Relaxed surfaces of CaSrSn2S2Se2 (I4/mmm)

Miller indices refer to the conventional cell with roughly a = 5.9 Å, c = 12.0 Å. A slab's termination, or an adsorbate's site, needn't be the most stable one. Unless it was free, the lattice is the bulk crystal's, which may come from another functional.

A (001) slab (6 Ca, 12 S, 12 Se, 12 Sn and 6 Sr atoms), relaxed in r2SCAN with the first 24 atoms held:
48
Lattice="8.4236 0 0 0 8.4236 0 0 0 33.3256" pbc="T T F"
Se 4.212 0 13.597
Se 0 4.212 13.597
Sn 2.106 2.106 13.675
Sn 6.318 2.106 13.675
Sn 2.106 6.318 13.675
Sn 6.318 6.318 13.675
Se 0 0 13.753
Se 4.212 4.212 13.753
Ca 0 0 16.663
Sr 4.212 0 16.663
S 2.106 2.106 16.663
S 6.318 2.106 16.663
Sr 0 4.212 16.663
Ca 4.212 4.212 16.663
S 2.106 6.318 16.663
S 6.318 6.318 16.663
Se 0 0 19.572
Se 4.212 4.212 19.572
Se 4.212 0 19.728
Sn 2.106 2.106 19.65
Sn 6.318 2.106 19.65
Se 0 4.212 19.728
Sn 2.106 6.318 19.65
Sn 6.318 6.318 19.65
Se 3.808 0 7.784
Se 0.404 4.212 7.784
Sn 2.106 2.106 8.059
Sn 2.106 6.318 8.059
Ca 4.296 0 10.644
Ca 8.339 4.212 10.644
Sr 8.35 0 10.662
S 2.106 2.106 10.71
Sr 4.286 4.212 10.662
S 2.106 6.318 10.71
S 6.318 2.106 10.85
S 6.318 6.318 10.85
S 6.318 2.106 22.476
S 6.318 6.318 22.476
S 2.106 2.106 22.615
S 2.106 6.318 22.615
Ca 4.296 0 22.682
Sr 8.35 0 22.663
Sr 4.286 4.212 22.663
Ca 8.339 4.212 22.682
Sn 2.106 2.106 25.267
Sn 2.106 6.318 25.267
Se 3.808 0 25.542
Se 0.404 4.212 25.542

A (301) slab (6 Ca, 12 S, 12 Se, 12 Sn and 6 Sr atoms), relaxed in r2SCAN with the first 20 atoms held:
48
Lattice="5.9564 0 0 -2.9782 18.1713 0 0 0 26.662" pbc="T T F"
S 0 11.301 11.128
Sr 2.978 11.301 11.128
Sn 0 14.248 11.617
Se 2.978 14.325 11.63
S 0 17.195 12.107
Ca 2.978 17.195 12.107
Se 0 1.894 12.584
Sn 2.978 1.971 12.597
Sr 0 4.918 13.086
S 2.978 4.918 13.086
Se 0 7.942 13.589
Sn 2.978 7.865 13.576
Ca 0 10.813 14.065
S 2.978 10.813 14.065
Se 0 13.683 14.542
Sn 2.978 13.76 14.555
Sr 0 16.707 15.045
S 2.978 16.707 15.045
Sn 0 1.483 15.534
Se 2.978 1.56 15.547
Sn 2.978 9.255 7.541
Se 0 9.086 7.635
S 2.978 11.711 8.205
Ca 0 11.839 8.386
Se 0 14.716 8.809
Sn 2.978 14.957 8.861
S 2.978 17.498 9.326
Sr 0 17.723 9.261
Se 2.978 2.573 9.806
Sn 0 2.705 9.82
Se 2.978 8.313 10.146
S 0 5.263 10.178
Sn 0 8.497 10.217
Ca 2.978 5.391 10.34
S 0 4.22 15.917
Ca 2.978 4.467 15.94
Se 2.978 7.401 16.273
Sn 0 7.65 16.335
S 0 10.174 16.8
Sr 2.978 10.41 16.906
Se 2.978 13.432 17.41
Sn 0 13.563 17.419
Ca 2.978 16.293 17.756
S 0 16.075 17.893
Se 0 1.013 18.387
Sn 2.978 1.308 18.357
S 2.978 3.902 18.716
Sr 0 3.974 18.708

A (105) slab (10 Ca, 20 S, 20 Se, 20 Sn and 10 Sr atoms), relaxed in r2SCAN with the first 28 atoms held:
80
Lattice="5.9564 0 0 0 32.09 0 0 0 26.4908" pbc="T T F"
Se 2.978 0.545 11.509
Se 0 16.59 11.509
Sn 0 0.574 11.582
Sn 2.978 16.619 11.582
S 0 7.214 12.136
Sr 2.978 7.214 12.136
Sr 0 23.259 12.136
S 2.978 23.259 12.136
Sn 0 13.855 12.691
Sn 2.978 29.9 12.691
Se 2.978 13.884 12.763
Se 0 29.929 12.763
Ca 0 4.45 13.245
S 2.978 4.45 13.245
S 0 20.495 13.245
Ca 2.978 20.495 13.245
Se 0 11.062 13.728
Se 2.978 27.107 13.728
Sn 2.978 11.091 13.8
Sn 0 27.136 13.8
S 0 1.686 14.355
Sr 2.978 1.686 14.355
Sr 0 17.731 14.355
S 2.978 17.731 14.355
Sn 0 8.327 14.909
Sn 2.978 24.372 14.909
Se 2.978 8.356 14.981
Se 0 24.401 14.981
S 2.978 1.913 7.808
Sr 0 2.002 7.795
Sn 2.978 8.843 8.395
Se 0 8.862 8.374
Sn 0 24.846 8.413
Se 2.978 24.857 8.381
S 0 31.467 8.886
S 2.978 15.447 9.036
Ca 2.978 31.457 8.973
Ca 0 15.299 9.071
Se 2.978 6.291 9.208
Se 0 22.292 9.255
Sn 0 6.432 9.484
Sn 2.978 22.372 9.492
Sr 2.978 12.73 9.989
Sr 0 28.761 9.978
Sn 2.978 3.156 10.157
S 0 12.788 10.169
S 2.978 28.867 10.162
Se 0 3.197 10.494
Se 2.978 19.325 10.66
Sn 0 19.521 10.75
S 2.978 9.89 10.826
S 0 25.949 10.83
Ca 0 9.959 11
Ca 2.978 26.005 10.97
Ca 2.978 14.986 15.491
Ca 0 31.031 15.521
Sn 2.978 5.425 15.741
S 0 15.056 15.665
S 2.978 31.087 15.661
Se 0 5.621 15.831
Se 2.978 21.749 15.997
S 2.978 12.157 16.322
Sn 0 21.79 16.334
S 0 28.168 16.329
Sr 0 12.215 16.502
Sr 2.978 28.274 16.512
Sn 0 2.574 16.999
Sn 2.978 18.513 17.007
Se 2.978 2.653 17.236
Se 0 18.655 17.283
Ca 2.978 9.647 17.419
S 0 9.498 17.455
Ca 0 25.579 17.517
S 2.978 25.569 17.605
Se 0 0.089 18.11
Sn 2.978 0.099 18.078
Sn 0 16.102 18.096
Se 2.978 16.084 18.116
Sr 2.978 22.943 18.696
S 0 23.033 18.682

A (101) slab (3 Ca, 6 S, 6 Se, 6 Sn and 3 Sr atoms), relaxed in r2SCAN with the first 8 atoms held:
24
Lattice="5.9564 0 0 -2.9782 6.6763 0 0 0 30.0599" pbc="T T F"
Sn 2.978 5.365 13.031
Se 0 5.434 13.066
S 0 1.362 14.364
Ca 2.978 1.362 14.364
Sn 0 4.036 15.696
Se 2.978 3.966 15.662
Sr 0 0.034 17.029
S 2.978 0.034 17.029
Se 2.978 1.555 7.735
Sn 0 1.757 7.718
S 0 3.959 9.037
Ca 2.978 3.967 9.219
Se 0 0.109 9.981
Sn 2.978 0.222 10.055
S 2.978 2.646 11.691
Sr 0 2.673 11.703
Sn 2.978 2.785 18.585
Se 0 2.709 18.721
S 2.978 5.314 19.612
Ca 0 5.532 19.674
Se 2.978 1.548 21.129
Sn 0 1.805 21.292
Sr 2.978 4.333 22.229
S 0 4.214 22.251

A (301) slab (6 Ca, 12 S, 12 Se, 12 Sn and 6 Sr atoms), relaxed in r2SCAN with the first 20 atoms held:
48
Lattice="5.9564 0 0 -2.9782 18.1713 0 0 0 26.6748" pbc="T T F"
Sn 0 2.459 11.128
Se 2.978 2.536 11.14
S 0 5.406 11.617
Ca 2.978 5.406 11.617
Se 2.978 8.277 12.094
Sn 0 8.354 12.107
S 0 11.301 12.597
Sr 2.978 11.301 12.597
Sn 0 14.248 13.086
Se 2.978 14.325 13.099
S 0 17.195 13.576
Ca 2.978 17.195 13.576
Se 0 1.894 14.053
Sn 2.978 1.971 14.065
Sr 0 4.918 14.555
S 2.978 4.918 14.555
Sn 2.978 7.865 15.045
Se 0 7.942 15.058
Ca 0 10.813 15.534
S 2.978 10.813 15.534
S 2.978 0.099 7.843
Ca 0 0.045 8.095
Sn 2.978 2.647 8.284
Se 0 2.814 8.251
Sr 0 5.861 8.775
S 2.978 6.056 8.886
Sn 2.978 8.603 9.282
Se 0 8.871 9.289
S 2.978 11.955 9.758
Ca 0 11.719 9.889
Sn 2.978 14.455 10.289
Se 0 14.565 10.351
Sr 0 17.621 10.701
S 2.978 17.89 10.763
Sn 2.978 13.547 16.356
Se 0 13.641 16.364
Sr 0 16.709 16.447
S 2.978 16.881 16.365
Sn 0 1.27 16.817
Se 2.978 1.542 16.885
Ca 2.978 4.421 17.266
S 0 4.582 17.448
Sn 0 7.108 17.827
Se 2.978 7.222 17.829
Sr 2.978 10.213 18.411
S 0 10.432 18.354
Sn 0 12.896 19.008
Se 2.978 13.169 18.986

A (301) slab (12 Ca, 24 S, 24 Se, 24 Sn and 12 Sr atoms), relaxed in r2SCAN with the first 36 atoms held:
96
Lattice="5.9564 0 0 0 36.3427 0 0 0 27.1516" pbc="T T F"
S 0 11.301 11.617
Sr 2.978 11.301 11.617
Sr 0 29.472 11.617
S 2.978 29.472 11.617
Sn 0 14.248 12.107
Se 2.978 14.325 12.12
Sn 2.978 32.419 12.107
Se 0 32.496 12.12
S 0 17.195 12.597
Ca 2.978 17.195 12.597
Ca 0 35.366 12.597
S 2.978 35.366 12.597
Se 0 1.894 13.073
Sn 2.978 1.971 13.086
Sn 0 20.142 13.086
Se 2.978 20.065 13.073
Sr 0 4.918 13.576
S 2.978 4.918 13.576
S 0 23.09 13.576
Sr 2.978 23.09 13.576
Se 0 7.942 14.078
Sn 2.978 7.865 14.065
Sn 0 26.037 14.065
Se 2.978 26.114 14.078
Ca 0 10.813 14.555
S 2.978 10.813 14.555
S 0 28.984 14.555
Ca 2.978 28.984 14.555
Se 0 13.683 15.032
Sn 2.978 13.76 15.045
Sn 0 31.931 15.045
Se 2.978 31.854 15.032
Sr 0 16.707 15.534
S 2.978 16.707 15.534
S 0 34.878 15.534
Sr 2.978 34.878 15.534
S 2.978 5.859 7.845
Sr 0 5.823 7.863
Sn 0 27.442 8.047
Sn 2.978 8.491 8.052
Se 2.978 27.171 8.09
Se 0 8.797 8.154
S 0 30.052 8.717
S 2.978 11.927 8.761
Ca 0 11.719 8.904
Ca 2.978 29.909 8.926
Sn 2.978 14.445 9.234
Se 0 14.576 9.252
Sn 0 32.772 9.327
Se 2.978 32.796 9.265
Sr 0 17.612 9.746
Sr 2.978 35.8 9.763
S 0 35.896 9.839
S 2.978 17.835 9.87
Sn 0 2.174 10.342
Sn 2.978 20.396 10.293
Se 2.978 2.441 10.397
Se 0 20.642 10.378
Se 0 26.469 10.57
Ca 2.978 5.397 10.661
S 0 5.524 10.67
S 2.978 23.707 10.673
Sn 2.978 26.33 10.706
Se 2.978 8.311 10.773
Ca 0 23.532 10.809
Sn 0 8.299 10.927
Sn 2.978 19.709 16.225
Ca 2.978 4.476 16.343
Sn 0 1.678 16.445
Se 0 19.696 16.379
S 0 4.301 16.479
S 2.978 22.484 16.481
Ca 0 22.611 16.491
Se 2.978 1.538 16.582
Se 2.978 7.365 16.774
Se 0 25.566 16.754
Sn 2.978 25.834 16.81
Sn 0 7.612 16.859
S 0 10.173 17.281
S 2.978 28.455 17.312
Sr 2.978 10.395 17.406
Sr 0 28.55 17.389
Sn 2.978 31.579 17.824
Se 2.978 13.432 17.9
Sn 0 13.563 17.917
Se 0 31.554 17.886
Ca 2.978 16.288 18.248
Ca 0 34.442 18.226
S 0 16.081 18.391
S 2.978 34.298 18.435
Se 2.978 19.211 18.997
Sn 2.978 0.566 19.104
Se 0 0.836 19.062
Sn 0 19.516 19.1
S 0 22.148 19.306
Sr 2.978 22.185 19.289

A (103) slab (4 Ca, 8 S, 8 Se, 8 Sn and 4 Sr atoms), relaxed in r2SCAN with the first 12 atoms held:
32
Lattice="5.9564 0 0 -2.9782 10.7484 0 0 0 29.4727" pbc="T T F"
Ca 0 6.643 12.667
S 2.978 6.643 12.667
Sn 2.978 0.031 13.495
Se 0 0.075 13.559
S 0 4.168 14.322
Sr 2.978 4.168 14.322
Se 0 8.261 15.085
Sn 2.978 8.304 15.15
Ca 0 1.692 15.978
S 2.978 1.692 15.978
Sn 0 5.829 16.806
Se 2.978 5.872 16.871
S 3.036 3.032 7.811
Sr 0.042 3.057 7.872
S 0.021 0.704 9.381
Ca 2.994 0.787 9.538
Sn 3.068 4.786 9.853
Se -0.125 4.967 10.138
Sr 2.989 9.076 11.082
S 0.011 9.223 11.185
Se 2.882 2.698 11.635
Sn -0.003 2.616 11.848
Sr 0.009 9.983 17.643
S 2.994 10.098 17.712
Sn 3.146 3.13 18.303
Se -0.118 3.427 18.269
S 0.032 7.536 19.232
Ca 2.989 7.672 19.153
Sn 0.099 0.645 20.142
Se 2.925 0.738 20.259
Sn 0.166 8.992 21.441
Se 2.918 9.102 21.571

A (100) slab (4 Ca, 8 S, 8 Se, 8 Sn and 4 Sr atoms), relaxed in r2SCAN with the first 16 atoms held:
32
Lattice="5.9564 0 0 0 11.9504 0 0 0 24.3345" pbc="T T F"
S 0 0 10.678
Sr 2.978 0 10.678
Sn 0 2.988 10.678
Se 2.978 3.066 10.678
S 0 5.975 10.678
Ca 2.978 5.975 10.678
Se 2.978 8.885 10.678
Sn 0 8.963 10.678
Ca 0 0 13.656
S 2.978 0 13.656
Se 0 2.91 13.656
Sn 2.978 2.988 13.656
Sr 0 5.975 13.656
S 2.978 5.975 13.656
Se 0 9.041 13.656
Sn 2.978 8.963 13.656
S 2.978 0 7.784
Se 0 2.902 7.839
Sr 0 5.975 7.786
Se 0 9.049 7.839
Ca 0 0 7.924
Sn 2.978 2.959 7.864
S 2.978 5.975 7.904
Sn 2.978 8.991 7.864
S 0 0 16.43
Ca 2.978 5.975 16.411
Sr 2.978 0 16.549
Sn 0 3.016 16.47
Se 2.978 3.074 16.496
Sn 0 8.934 16.47
Se 2.978 8.877 16.496
S 0 5.975 16.551
